Relaxed structures from a DFT study of interstitial H at the metastable form of the coincidence interface of IrAl(110) with O-terminated α-quartz SiO2(0001)

They can include metastable forms and reference structures, such as a clean host or a free molecule. Learned potentials proposed many of the starting structures, and made any amorphous part.

A periodic cell (Al63HIr63O72Si30), relaxed in r2SCAN with the first 38 atoms held:
229
Lattice="0 8.4671 0 -14.9678 0 0 -0.5957 -0.9874 24.3808" pbc="T T T"
Al -13.239 5.797 0.033
Ir -11.657 3.868 0.146
Al -4.309 5.951 0.081
Ir -5.744 3.912 0.221
Ir -14.895 3.961 0.208
Ir -8.651 4.042 0.193
Ir -2.749 4.044 0.239
Ir -8.664 8.09 0.151
Ir -14.698 8.233 0.214
Ir -11.919 8.235 0.2
Ir -2.847 8.153 0.22
Ir -5.692 8.268 0.215
Si -12.256 1.557 21.5
Si -9.775 5.786 21.554
Si -14.774 5.717 21.72
Si -7.332 1.705 21.752
Si -2.222 1.683 21.795
Si -4.748 5.97 21.777
O -13.635 0.93 21.986
O -1.036 4.882 22.315
O -11.019 5.281 22.415
O -5.954 1.797 22.627
O -8.52 5.962 22.594
O -3.39 6.124 22.657
O -8.517 1.455 22.835
O -11.308 1.643 22.833
O -3.344 1.231 22.923
O -0.981 1.627 22.895
O -5.862 5.511 22.922
O -13.757 5.891 22.994
Al -14.227 0.885 23.607
Al -2.142 5.131 23.638
Al -4.931 0.855 23.801
Al -7.631 5.021 23.814
Al -10.921 5.033 24.148
Al -10.831 0.613 24.221
Al -1.972 0.691 24.34
Al -7.91 0.736 24.374
Al -13.243 3.763 2.089
Al -10.24 3.791 2.133
Al -10.268 8.015 2.075
Al -1.273 8.02 2.149
Ir -14.775 1.713 2.2
Ir -11.746 1.671 2.181
Ir -8.776 1.663 2.153
Ir -5.779 1.688 2.22
Ir -2.789 1.678 2.196
Al -7.261 3.802 2.176
Al -4.27 3.781 2.198
Al -1.305 3.814 2.23
Ir -14.751 5.907 2.186
Ir -11.766 5.902 2.153
Ir -8.779 5.917 2.181
Ir -5.782 5.915 2.203
Ir -2.773 5.937 2.244
Al -13.282 8.042 2.213
Al -7.259 8.01 2.17
Al -4.279 8.042 2.228
Al -13.261 1.689 4.244
Al -10.284 1.679 4.227
Al -13.276 5.916 4.233
Al -10.264 5.918 4.226
Al -7.273 1.682 4.254
Al -4.275 1.686 4.281
Al -1.293 1.689 4.259
Ir -14.751 3.795 4.304
Ir -11.77 3.801 4.265
Ir -8.773 3.782 4.272
Ir -5.775 3.802 4.315
Ir -2.791 3.802 4.323
Al -7.285 5.919 4.251
Al -4.28 5.924 4.271
Al -1.273 5.926 4.281
Ir -14.769 8.043 4.305
Ir -11.767 8.015 4.274
Ir -8.779 8.037 4.276
Ir -5.781 8.025 4.317
Ir -2.774 8.034 4.33
Ir -11.773 1.671 6.344
Ir -11.777 5.911 6.344
Ir -8.774 5.899 6.339
Ir -14.762 1.673 6.389
Ir -8.787 1.684 6.351
Ir -5.771 1.678 6.381
Ir -2.78 1.689 6.393
Al -13.269 3.799 6.411
Al -10.284 3.791 6.381
Al -7.264 3.793 6.404
Al -1.269 3.798 6.421
Ir -14.759 5.923 6.381
Ir -5.775 5.914 6.397
Ir -2.781 5.907 6.395
Al -13.276 8.03 6.431
Al -10.287 8.032 6.378
Al -7.28 8.036 6.416
Al -4.256 8.038 6.437
Al -4.291 3.797 6.453
Al -1.293 8.039 6.472
Ir -11.744 3.796 8.432
Al -10.271 5.923 8.417
Ir -8.806 8.042 8.416
Al -13.245 1.706 8.489
Al -10.322 1.675 8.499
Al -7.298 1.671 8.474
Ir -14.773 3.814 8.474
Ir -8.751 3.801 8.466
Ir -5.815 3.766 8.549
Ir -2.769 3.796 8.488
Al -13.296 5.899 8.535
Al -7.293 5.933 8.487
Al -4.262 5.93 8.521
Al -1.28 5.942 8.541
Ir -14.74 8.031 8.533
Ir -11.778 8.028 8.466
Ir -2.799 8.05 8.51
Ir -5.768 8.062 8.477
Al -4.259 1.679 8.561
Al -1.306 1.674 8.564
Ir -8.874 1.573 10.488
Ir -14.709 1.67 10.492
Ir -11.723 5.802 10.455
Ir -5.822 5.943 10.489
Ir -8.824 6.066 10.485
Al -7.302 -0.406 10.614
Ir -5.866 1.672 10.604
Ir -11.753 1.775 10.599
Ir -14.786 5.949 10.619
Ir -2.758 6.037 10.578
Ir -2.884 1.589 10.7
Al -10.153 3.843 10.662
Al -4.19 3.887 10.669
Ir -13.227 -0.417 10.846
Ir -7.447 3.803 10.865
Ir -1.219 3.784 10.891
Al -13.308 3.746 11.208
Al -10.52 7.904 11.22
Al -1.174 -0.362 11.328
Al -4.379 7.83 11.315
H -6.334 1.757 12.149
Al -7.234 5.773 12.514
Al -10.131 1.659 12.605
Al -12.887 6.066 12.585
Al -4.444 1.585 12.658
Al -1.924 5.25 12.803
Al -1.107 2.233 12.861
O -13.142 4.276 13.017
O -10.41 -0.068 13.058
O -4.769 -0.139 13.145
O -1.068 0.302 13.108
O -7.589 4.138 13.095
O -2.257 3.746 13.758
O -6.871 6.815 13.817
O -9.586 2.567 13.935
O -14.798 2.492 14.023
O -1.983 6.507 13.999
O -12.206 6.698 14.029
O -4.504 2.506 14.085
Si -5.843 -0.564 14.354
Si -13.781 3.643 14.424
Si -8.505 3.666 14.366
Si -11.191 7.86 14.425
Si -1.329 -0.587 14.492
Si -3.506 3.519 14.801
O -6.67 0.733 14.857
O -9.271 4.971 14.934
O -11.973 0.666 15.021
O -14.536 4.92 15.075
O -4.296 4.878 15.15
O -2.248 0.442 15.35
O -12.633 3.132 15.454
O -7.484 3.141 15.507
O -10.051 7.398 15.474
O -15.036 7.468 15.453
O -4.978 7.373 15.606
Si -6.963 1.735 16.096
O -2.833 2.921 16.137
Si -9.514 6.022 16.131
Si -12.103 1.78 16.182
Si -14.582 6.085 16.192
Si -4.523 5.996 16.295
Si -2.24 1.488 16.584
O -10.656 1.997 16.869
O -13.135 6.287 16.869
O -8.13 6.283 16.924
O -5.608 1.969 16.951
O -8.121 1.15 17.064
O -0.756 1.718 17.134
O -3.147 6.263 17.071
O -10.626 5.456 17.155
O -13.142 1.275 17.32
O -5.636 5.522 17.362
O -0.649 5.609 17.354
O -3.237 0.952 17.732
Si -9.513 1.395 17.847
Si -12.032 5.715 17.904
Si -7.096 5.705 18.019
Si -2.049 5.776 18.135
Si -14.512 1.435 18.154
Si -4.697 1.473 18.186
O -9.943 -0.035 18.462
O -12.492 4.303 18.535
O -7.561 4.263 18.563
O -5.405 0.218 18.882
O -2.535 4.415 18.87
O -14.853 0.092 18.99
O -9.32 2.426 19.078
O -11.873 6.795 19.091
O -14.411 2.665 19.195
O -4.518 2.685 19.241
O -7.04 6.703 19.298
O -1.923 6.904 19.274
Si -10.854 -0.573 19.687
Si -8.482 3.631 19.728
Si -13.351 3.74 19.78
Si -3.55 3.762 19.941
Si -6.253 -0.551 19.997
Si -0.957 -0.524 20.028
O -11.639 0.673 20.308
O -9.448 4.744 20.354
O -14.147 4.966 20.448
O -4.515 4.864 20.634
O -7.27 0.458 20.723
O -1.934 0.611 20.651
O -12.418 3.048 20.889
O -7.535 3.071 20.923
O -9.975 7.231 20.858
O -2.676 3.046 21.107
O -5.214 7.355 21.117
O -15.191 7.197 21.241

A periodic cell (Al63HIr63O72Si30), relaxed in r2SCAN with the first 38 atoms held:
229
Lattice="0 8.4671 0 -14.9678 0 0 -0.5957 -0.9874 24.3808" pbc="T T T"
Al -13.239 5.797 0.033
Ir -11.657 3.868 0.146
Al -4.309 5.951 0.081
Ir -5.744 3.912 0.221
Ir -14.895 3.961 0.208
Ir -8.651 4.042 0.193
Ir -2.749 4.044 0.239
Ir -8.664 8.09 0.151
Ir -14.698 8.233 0.214
Ir -11.919 8.235 0.2
Ir -2.847 8.153 0.22
Ir -5.692 8.268 0.215
Si -12.256 1.557 21.5
Si -9.775 5.786 21.554
Si -14.774 5.717 21.72
Si -7.332 1.705 21.752
Si -2.222 1.683 21.795
Si -4.748 5.97 21.777
O -13.635 0.93 21.986
O -1.036 4.882 22.315
O -11.019 5.281 22.415
O -5.954 1.797 22.627
O -8.52 5.962 22.594
O -3.39 6.124 22.657
O -8.517 1.455 22.835
O -11.308 1.643 22.833
O -3.344 1.231 22.923
O -0.981 1.627 22.895
O -5.862 5.511 22.922
O -13.757 5.891 22.994
Al -14.227 0.885 23.607
Al -2.142 5.131 23.638
Al -4.931 0.855 23.801
Al -7.631 5.021 23.814
Al -10.921 5.033 24.148
Al -10.831 0.613 24.221
Al -1.972 0.691 24.34
Al -7.91 0.736 24.374
Al -13.239 3.762 2.091
Al -10.238 3.79 2.134
Al -10.267 8.013 2.077
Al -1.269 8.019 2.148
Ir -14.769 1.712 2.201
Ir -11.742 1.67 2.183
Ir -8.774 1.66 2.155
Ir -5.776 1.687 2.217
Ir -2.785 1.677 2.195
Al -7.261 3.8 2.176
Al -4.268 3.78 2.197
Al -1.3 3.813 2.229
Ir -14.745 5.906 2.187
Ir -11.762 5.9 2.156
Ir -8.778 5.916 2.185
Ir -5.781 5.913 2.201
Ir -2.768 5.936 2.242
Al -13.278 8.041 2.215
Al -7.259 8.008 2.17
Al -4.277 8.041 2.227
Al -13.254 1.687 4.247
Al -10.28 1.676 4.23
Al -13.268 5.913 4.237
Al -10.259 5.915 4.233
Al -7.269 1.679 4.253
Al -4.271 1.684 4.278
Al -1.285 1.688 4.258
Ir -14.743 3.793 4.306
Ir -11.762 3.799 4.271
Ir -8.77 3.78 4.279
Ir -5.773 3.799 4.309
Ir -2.783 3.801 4.319
Al -7.283 5.917 4.252
Al -4.275 5.922 4.266
Al -1.265 5.925 4.279
Ir -14.761 8.041 4.307
Ir -11.76 8.012 4.278
Ir -8.776 8.032 4.283
Ir -5.777 8.025 4.311
Ir -2.766 8.033 4.326
Ir -11.763 1.667 6.348
Ir -14.754 1.671 6.391
Ir -8.782 1.678 6.353
Ir -5.765 1.677 6.378
Ir -2.77 1.689 6.389
Al -13.259 3.796 6.415
Al -10.273 3.786 6.396
Al -7.263 3.789 6.403
Al -4.28 3.795 6.44
Al -1.26 3.796 6.422
Ir -14.751 5.921 6.383
Ir -11.766 5.907 6.353
Ir -8.766 5.895 6.36
Ir -5.769 5.909 6.379
Ir -2.77 5.906 6.388
Al -13.265 8.027 6.435
Al -10.28 8.028 6.39
Al -7.277 8.032 6.415
Al -4.247 8.035 6.423
Al -1.282 8.038 6.471
Ir -11.736 3.788 8.438
Al -10.259 5.912 8.438
Ir -8.795 8.048 8.438
Al -13.235 1.702 8.489
Al -10.308 1.662 8.522
Al -7.27 1.661 8.467
Al -4.249 1.68 8.537
Ir -8.743 3.743 8.5
Ir -14.764 3.811 8.478
Ir -5.811 3.805 8.521
Ir -2.764 3.799 8.485
Al -13.288 5.894 8.535
Al -7.285 5.924 8.492
Al -4.253 5.929 8.503
Al -1.276 5.941 8.545
Ir -14.73 8.029 8.537
Ir -11.769 8.026 8.475
Ir -5.756 8.041 8.45
Ir -2.79 8.048 8.501
Al -1.296 1.672 8.57
Ir -14.687 1.677 10.497
Ir -5.753 1.676 10.506
Ir -11.733 5.79 10.462
Ir -5.786 5.969 10.486
Ir -8.796 6.055 10.495
Al -7.24 -0.405 10.594
Ir -8.758 1.607 10.576
Ir -11.73 1.775 10.611
Ir -14.784 5.944 10.615
Ir -2.776 6.041 10.575
Ir -2.863 1.592 10.687
Al -10.138 3.853 10.669
Al -4.208 3.881 10.667
Ir -13.235 -0.422 10.86
Ir -7.298 3.806 10.865
Ir -1.227 3.786 10.886
Al -13.298 3.743 11.22
Al -10.537 7.886 11.212
Al -1.174 -0.36 11.319
Al -4.372 7.87 11.329
H -8.349 1.083 12.047
Al -7.258 5.773 12.517
Al -4.559 1.635 12.635
Al -10.243 1.687 12.623
Al -12.88 6.062 12.594
Al -1.94 5.249 12.798
Al -1.122 2.23 12.855
O -10.418 -0.068 13.05
O -13.154 4.279 13.027
O -4.817 -0.093 13.144
O -1.077 0.302 13.102
O -7.59 4.136 13.109
O -2.288 3.742 13.744
O -6.888 6.824 13.811
O -9.65 2.614 13.924
O -14.82 2.498 14.025
O -1.995 6.508 13.992
O -12.212 6.701 14.041
O -4.559 2.534 14.076
Si -5.872 -0.549 14.356
Si -13.802 3.647 14.429
Si -8.536 3.678 14.361
Si -11.196 7.867 14.421
Si -1.341 -0.585 14.486
Si -3.537 3.526 14.79
O -6.706 0.74 14.862
O -9.279 5.001 14.922
O -11.973 0.688 14.998
O -14.556 4.924 15.079
O -4.307 4.895 15.145
O -2.262 0.443 15.343
O -12.655 3.138 15.461
O -7.54 3.138 15.518
O -10.061 7.419 15.482
O -15.05 7.472 15.451
O -4.995 7.386 15.6
Si -6.995 1.741 16.103
O -2.863 2.918 16.121
Si -9.526 6.037 16.131
Si -12.119 1.782 16.178
Si -14.599 6.091 16.194
Si -4.539 6.009 16.292
Si -2.262 1.491 16.575
O -10.678 1.996 16.878
O -13.153 6.291 16.873
O -8.146 6.291 16.932
O -5.636 1.98 16.952
O -8.141 1.144 17.076
O -0.782 1.728 17.136
O -10.642 5.463 17.147
O -3.164 6.275 17.072
O -13.168 1.262 17.301
O -5.652 5.53 17.357
O -0.667 5.617 17.354
O -3.261 0.954 17.719
Si -9.533 1.393 17.854
Si -12.045 5.715 17.902
Si -7.109 5.706 18.02
Si -14.531 1.433 18.145
Si -2.068 5.78 18.134
Si -4.719 1.476 18.181
O -9.959 -0.04 18.463
O -12.501 4.3 18.529
O -7.572 4.26 18.558
O -5.424 0.218 18.875
O -2.552 4.413 18.862
O -14.871 0.087 18.979
O -9.335 2.425 19.083
O -11.884 6.788 19.096
O -14.414 2.658 19.19
O -4.53 2.682 19.242
O -7.048 6.697 19.305
O -1.94 6.9 19.281
Si -10.865 -0.58 19.69
Si -8.488 3.628 19.727
Si -13.356 3.735 19.777
Si -3.559 3.758 19.939
Si -6.259 -0.554 19.997
Si -0.966 -0.528 20.026
O -11.646 0.669 20.308
O -9.449 4.744 20.355
O -14.15 4.96 20.449
O -4.519 4.86 20.637
O -7.274 0.453 20.729
O -1.938 0.608 20.654
O -12.418 3.046 20.885
O -7.536 3.068 20.918
O -9.979 7.23 20.858
O -2.678 3.043 21.102
O -5.212 7.354 21.112
O -15.19 7.195 21.235

A periodic cell (Al63HIr63O72Si30), relaxed in r2SCAN with the first 38 atoms held:
229
Lattice="0 8.4671 0 -14.9678 0 0 -0.5957 -0.9874 24.3808" pbc="T T T"
Al -13.239 5.797 0.033
Ir -11.657 3.868 0.146
Al -4.309 5.951 0.081
Ir -5.744 3.912 0.221
Ir -14.895 3.961 0.208
Ir -8.651 4.042 0.193
Ir -2.749 4.044 0.239
Ir -8.664 8.09 0.151
Ir -14.698 8.233 0.214
Ir -11.919 8.235 0.2
Ir -2.847 8.153 0.22
Ir -5.692 8.268 0.215
Si -12.256 1.557 21.5
Si -9.775 5.786 21.554
Si -14.774 5.717 21.72
Si -7.332 1.705 21.752
Si -2.222 1.683 21.795
Si -4.748 5.97 21.777
O -13.635 0.93 21.986
O -1.036 4.882 22.315
O -11.019 5.281 22.415
O -5.954 1.797 22.627
O -8.52 5.962 22.594
O -3.39 6.124 22.657
O -8.517 1.455 22.835
O -11.308 1.643 22.833
O -3.344 1.231 22.923
O -0.981 1.627 22.895
O -5.862 5.511 22.922
O -13.757 5.891 22.994
Al -14.227 0.885 23.607
Al -2.142 5.131 23.638
Al -4.931 0.855 23.801
Al -7.631 5.021 23.814
Al -10.921 5.033 24.148
Al -10.831 0.613 24.221
Al -1.972 0.691 24.34
Al -7.91 0.736 24.374
Al -13.242 3.762 2.091
Al -10.242 3.79 2.134
Al -10.27 8.014 2.076
Al -1.272 8.02 2.149
Ir -14.773 1.711 2.202
Ir -11.747 1.669 2.184
Ir -8.778 1.661 2.153
Ir -5.779 1.687 2.217
Ir -2.787 1.678 2.196
Al -7.263 3.8 2.175
Al -4.269 3.78 2.197
Al -1.302 3.813 2.23
Ir -14.749 5.906 2.187
Ir -11.766 5.9 2.156
Ir -8.782 5.916 2.181
Ir -5.783 5.914 2.199
Ir -2.771 5.937 2.242
Al -13.281 8.041 2.216
Al -7.261 8.009 2.169
Al -4.278 8.041 2.227
Al -13.259 1.688 4.25
Al -10.285 1.677 4.231
Al -13.274 5.914 4.237
Al -10.265 5.915 4.23
Al -7.287 5.919 4.248
Al -7.275 1.68 4.252
Al -4.275 1.685 4.279
Al -1.291 1.689 4.261
Ir -14.748 3.794 4.306
Ir -11.768 3.799 4.271
Ir -8.775 3.779 4.272
Ir -5.776 3.799 4.306
Ir -2.789 3.802 4.32
Al -4.279 5.924 4.266
Al -1.271 5.926 4.281
Ir -14.767 8.042 4.308
Ir -11.766 8.012 4.28
Ir -8.782 8.035 4.277
Ir -5.781 8.026 4.31
Ir -2.771 8.035 4.328
Ir -8.776 5.898 6.34
Ir -14.761 1.675 6.392
Ir -11.769 1.669 6.353
Ir -8.787 1.681 6.353
Ir -5.774 1.677 6.377
Ir -2.781 1.691 6.393
Al -13.264 3.795 6.422
Al -10.281 3.788 6.394
Al -7.266 3.793 6.394
Al -4.289 3.797 6.441
Al -1.268 3.798 6.424
Ir -14.756 5.921 6.383
Ir -11.776 5.904 6.354
Ir -5.774 5.911 6.376
Ir -2.778 5.909 6.389
Al -13.272 8.03 6.436
Al -10.287 8.029 6.391
Al -7.283 8.032 6.411
Al -4.257 8.038 6.43
Al -1.288 8.041 6.475
Al -10.268 5.92 8.431
Ir -8.802 8.04 8.425
Al -13.244 1.701 8.498
Al -10.308 1.671 8.517
Al -7.286 1.674 8.461
Al -4.275 1.686 8.55
Ir -14.773 3.814 8.481
Ir -11.736 3.783 8.454
Ir -8.738 3.807 8.468
Ir -5.819 3.811 8.515
Ir -2.777 3.804 8.483
Al -13.292 5.902 8.531
Al -7.29 5.942 8.482
Al -4.265 5.933 8.509
Al -1.287 5.947 8.536
Ir -14.734 8.037 8.529
Ir -11.774 8.032 8.478
Ir -5.77 8.042 8.459
Ir -2.804 8.053 8.506
Al -1.311 1.674 8.566
Ir -8.833 1.573 10.496
Ir -14.731 1.681 10.485
Ir -5.805 1.667 10.519
Ir -11.732 5.795 10.462
Ir -8.803 6.049 10.488
Ir -5.816 5.954 10.488
Al -7.277 -0.391 10.642
Ir -11.775 1.814 10.627
Ir -14.797 5.942 10.582
Ir -2.78 6.043 10.573
Ir -2.891 1.588 10.686
Al -10.123 3.842 10.665
Al -4.227 3.881 10.663
Ir -7.358 3.77 10.877
Ir -1.248 3.782 10.883
Ir -13.252 8.018 10.94
Al -13.357 3.777 11.204
Al -10.495 7.893 11.189
Al -1.176 -0.359 11.323
Al -4.397 7.858 11.322
H -12.684 0.85 11.918
Al -7.246 5.767 12.516
Al -10.055 1.645 12.603
Al -4.588 1.626 12.632
Al -12.852 6.081 12.618
Al -1.965 5.236 12.797
Al -1.138 2.23 12.858
O -10.386 -0.075 13.037
O -13.177 4.299 13.014
O -4.828 -0.106 13.141
O -1.099 0.302 13.109
O -7.569 4.127 13.103
O -2.292 3.724 13.747
O -6.894 6.809 13.824
O -14.815 2.493 14.007
O -9.565 2.558 13.951
O -1.992 6.494 13.992
O -4.565 2.521 14.077
O -12.132 6.66 14.064
Si -5.876 -0.561 14.36
Si -13.798 3.641 14.419
Si -8.488 3.665 14.374
Si -11.145 7.857 14.421
Si -1.344 7.87 14.488
Si -3.541 3.507 14.794
O -6.702 0.73 14.873
O -9.258 4.973 14.932
O -11.949 0.655 15.008
O -14.547 4.906 15.095
O -4.3 4.881 15.151
O -2.262 0.418 15.362
O -12.638 3.116 15.43
O -15.042 7.459 15.438
O -7.475 3.152 15.528
O -9.994 7.421 15.469
O -4.992 7.372 15.599
Si -6.969 1.739 16.112
O -2.863 2.898 16.122
Si -9.499 6.029 16.127
Si -12.104 1.77 16.166
Si -14.592 6.084 16.197
Si -4.53 6 16.294
Si -2.251 1.478 16.583
O -10.667 1.997 16.871
O -13.149 6.294 16.876
O -8.125 6.277 16.936
O -5.605 1.96 16.955
O -8.125 1.163 17.084
O -0.766 1.727 17.123
O -10.634 5.476 17.134
O -3.155 6.275 17.07
O -13.155 1.263 17.294
O -5.633 5.519 17.368
O -0.661 5.616 17.358
O -3.234 0.95 17.745
Si -9.525 1.4 17.854
Si -12.034 5.721 17.898
Si -7.092 5.697 18.028
Si -14.518 1.435 18.139
Si -2.063 5.78 18.136
Si -4.699 1.466 18.194
O -9.947 -0.034 18.465
O -12.487 4.307 18.531
O -7.558 4.252 18.566
O -5.408 0.207 18.881
O -2.551 4.413 18.862
O -14.867 0.093 18.976
O -9.338 2.431 19.086
O -11.872 6.793 19.092
O -14.402 2.662 19.181
O -4.525 2.676 19.252
O -7.038 6.691 19.31
O -1.934 6.9 19.283
Si -10.856 -0.575 19.689
Si -8.486 3.63 19.73
Si -13.348 3.74 19.774
Si -3.556 3.758 19.942
Si -6.255 -0.556 20.001
Si -0.96 -0.525 20.024
O -11.643 0.671 20.308
O -9.447 4.749 20.352
O -14.148 4.96 20.45
O -4.518 4.862 20.636
O -7.27 0.458 20.723
O -1.934 0.609 20.654
O -12.417 3.046 20.885
O -7.539 3.071 20.925
O -9.976 7.232 20.861
O -2.674 3.046 21.105
O -5.212 7.357 21.121
O -15.186 7.196 21.233

A slab (Al63HIr63O72Si30), relaxed in r2SCAN with the first 38 atoms held:
229
Lattice="0 8.4671 0 -14.9678 0 0 0 0 36.99" pbc="T T F"
Si -12.256 1.557 15.006
Si -9.775 5.786 15.06
Si -14.774 5.717 15.226
Si -7.332 1.705 15.258
Si -2.222 1.683 15.301
Si -4.748 5.97 15.283
O -13.635 0.93 15.491
O -1.036 4.882 15.821
O -11.019 5.281 15.92
O -5.954 1.797 16.132
O -8.52 5.962 16.1
O -3.39 6.124 16.163
O -8.517 1.455 16.341
O -11.308 1.643 16.339
O -3.344 1.231 16.429
O -0.981 1.627 16.401
O -5.862 5.511 16.428
O -13.757 5.891 16.5
Al -14.227 0.885 17.113
Al -2.142 5.131 17.144
Al -4.931 0.855 17.307
Al -7.631 5.021 17.32
Al -10.831 0.613 17.726
Al -10.921 5.033 17.654
Al -1.972 0.691 17.846
Al -7.91 0.736 17.88
Al -13.835 4.81 17.919
Ir -12.252 2.88 18.032
Al -4.904 4.964 17.968
Ir -9.26 7.102 18.038
Ir -6.34 2.924 18.108
Ir -0.523 2.973 18.095
Ir -9.247 3.054 18.079
Ir -3.344 3.057 18.126
Ir -12.515 7.248 18.087
Ir -3.443 7.165 18.106
Ir -0.326 7.245 18.101
Ir -6.288 7.28 18.102
H -6.577 7.364 5.898
O -8.814 2.914 6.532
O -11.474 7.31 6.535
O -3.465 3.26 6.606
O -5.984 7.371 6.65
O -13.939 2.926 6.652
O -1.465 7.232 6.654
O -4.52 2.333 7.339
O -9.681 2.162 7.603
O -12.277 6.469 7.588
O -14.849 2.151 7.717
O -2.349 6.389 7.687
Si -8.764 3.439 8.081
Si -6.574 7.508 8.14
Si -11.353 7.719 8.115
Si -13.904 3.388 8.207
Si -3.728 3.473 8.196
Si -1.437 7.626 8.227
O -7.834 6.566 8.395
O -6.898 0.602 8.496
O -12.103 0.564 8.625
O -9.459 4.761 8.553
O -14.584 4.743 8.687
O -2.118 0.485 8.786
O -4.528 4.714 8.764
O -7.472 3.11 8.989
O -10.055 7.476 8.981
O -5.285 7.2 9.132
O -12.658 3.058 9.167
O -0.176 7.277 9.162
O -2.633 3.014 9.285
Si -9.17 6.139 9.444
Si -6.985 1.701 9.636
Si -12.089 1.673 9.793
Si -14.581 5.901 9.815
Si -4.638 5.924 9.831
Si -2.126 1.618 9.928
O -10.609 1.911 10.389
O -5.556 1.958 10.383
O -13.115 6.166 10.393
O -3.152 6.224 10.449
O -0.66 1.849 10.559
O -10.503 5.615 10.562
O -8.046 1.267 10.777
O -8.163 6.263 10.753
O -13.094 1.178 10.966
O -0.661 5.452 10.981
O -3.15 1.169 11.107
O -5.567 5.456 11.069
Si -11.862 5.703 11.348
Si -9.494 1.4 11.45
Si -4.652 1.473 11.627
Si -2.121 5.742 11.599
Si -14.511 1.472 11.672
Si -7.049 5.653 11.686
O -12.34 4.308 12.075
O -9.882 8.436 12.058
O -7.474 4.177 12.187
O -5.282 0.158 12.328
O -2.662 4.405 12.342
O -0.014 0.154 12.484
O -11.844 6.788 12.576
O -9.408 2.453 12.679
O -14.362 2.714 12.694
O -2.008 6.899 12.727
O -4.562 2.618 12.78
O -6.928 6.642 12.981
Si -10.855 7.876 13.21
Si -8.503 3.628 13.282
Si -13.273 3.777 13.272
Si -3.611 3.728 13.446
Si -6.145 7.933 13.5
Si -1.037 7.921 13.504
O -11.659 0.654 13.829
O -9.45 4.786 13.848
O -14.095 4.975 13.979
O -7.169 0.514 14.183
O -2.002 0.567 14.192
O -4.554 4.827 14.179
O -12.403 3.054 14.425
O -10.004 7.251 14.432
O -7.601 3.104 14.532
O -2.681 3.042 14.603
O -0.274 7.173 14.71
O -5.123 7.408 14.671
Ir -9.376 0.671 20.045
Al -13.836 2.772 19.976
Al -10.836 2.8 20.018
Ir -12.36 4.91 20.045
Al -10.864 7.025 19.956
Al -1.871 7.028 20.027
Ir -12.339 0.681 20.074
Ir -6.379 0.696 20.108
Ir -3.386 0.686 20.086
Ir -0.399 0.721 20.091
Al -7.861 2.81 20.061
Al -4.868 2.788 20.081
Al -1.899 2.82 20.116
Ir -9.377 4.926 20.072
Ir -6.382 4.921 20.092
Ir -3.37 4.943 20.133
Ir -0.377 4.914 20.077
Al -7.859 7.019 20.052
Al -13.872 7.05 20.096
Al -4.878 7.05 20.109
Al -13.842 0.698 22.131
Al -10.876 0.687 22.127
Al -7.878 0.688 22.139
Al -1.891 0.696 22.14
Al -13.862 4.917 22.119
Al -10.853 4.923 22.116
Al -7.891 4.926 22.14
Al -4.883 4.928 22.15
Al -4.877 0.691 22.166
Ir -12.358 2.809 22.166
Ir -9.371 2.788 22.172
Ir -6.375 2.804 22.206
Ir -3.39 2.806 22.214
Ir -0.375 2.797 22.201
Al -1.867 4.927 22.163
Ir -12.352 7.02 22.167
Ir -9.378 7.045 22.173
Ir -6.384 7.033 22.2
Ir -3.371 7.038 22.214
Ir -0.392 7.049 22.186
Ir -12.353 4.91 24.248
Ir -12.355 0.681 24.258
Ir -9.374 0.683 24.271
Ir -6.385 0.677 24.277
Ir -3.38 0.682 24.288
Ir -0.379 0.68 24.276
Al -13.851 2.799 24.305
Al -10.863 2.796 24.289
Al -7.871 2.8 24.278
Al -4.881 2.799 24.337
Al -1.879 2.8 24.299
Ir -9.374 4.917 24.258
Ir -6.383 4.922 24.276
Ir -3.381 4.913 24.28
Ir -0.375 4.918 24.272
Al -13.853 7.035 24.263
Al -10.864 7.04 24.287
Al -7.895 7.041 24.296
Al -4.88 7.038 24.294
Al -1.867 7.036 24.319
Ir -12.379 7.05 26.341
Al -13.852 0.7 26.399
Al -10.857 0.693 26.447
Al -7.873 0.683 26.432
Al -4.926 0.701 26.403
Al -1.852 0.678 26.39
Ir -12.338 2.783 26.361
Ir -9.332 2.8 26.358
Ir -6.408 2.805 26.39
Ir -3.359 2.794 26.415
Ir -0.404 2.819 26.396
Al -13.813 4.907 26.384
Al -10.874 4.919 26.381
Al -7.889 4.936 26.392
Al -4.882 4.914 26.383
Al -1.894 4.933 26.386
Ir -6.381 7.048 26.373
Ir -3.394 7.049 26.364
Ir -0.335 7.024 26.388
Ir -9.394 7.054 26.374
Ir -3.415 0.621 28.412
Ir -0.399 0.645 28.45
Ir -12.374 4.763 28.445
Ir -9.366 5.034 28.413
Ir -6.41 4.961 28.41
Ir -3.373 5.009 28.427
Ir -0.358 4.953 28.413
Ir -9.376 0.569 28.526
Ir -6.34 0.657 28.541
Ir -12.35 0.849 28.509
Al -1.837 7.042 28.547
Al -13.971 2.776 28.618
Al -10.676 2.865 28.583
Al -4.883 2.88 28.56
Al -11.055 6.965 28.574
Al -4.908 6.978 28.575
Al -7.844 7.062 28.635
Ir -7.932 2.762 28.829
Ir -1.901 2.796 28.842
Ir -13.742 7.102 28.795
Al -10.875 0.666 30.406
Al -1.987 0.992 30.417
Al -7.896 4.563 30.356
Al -1.897 4.617 30.367
Al -13.793 5.366 30.398
Al -4.83 0.65 30.491
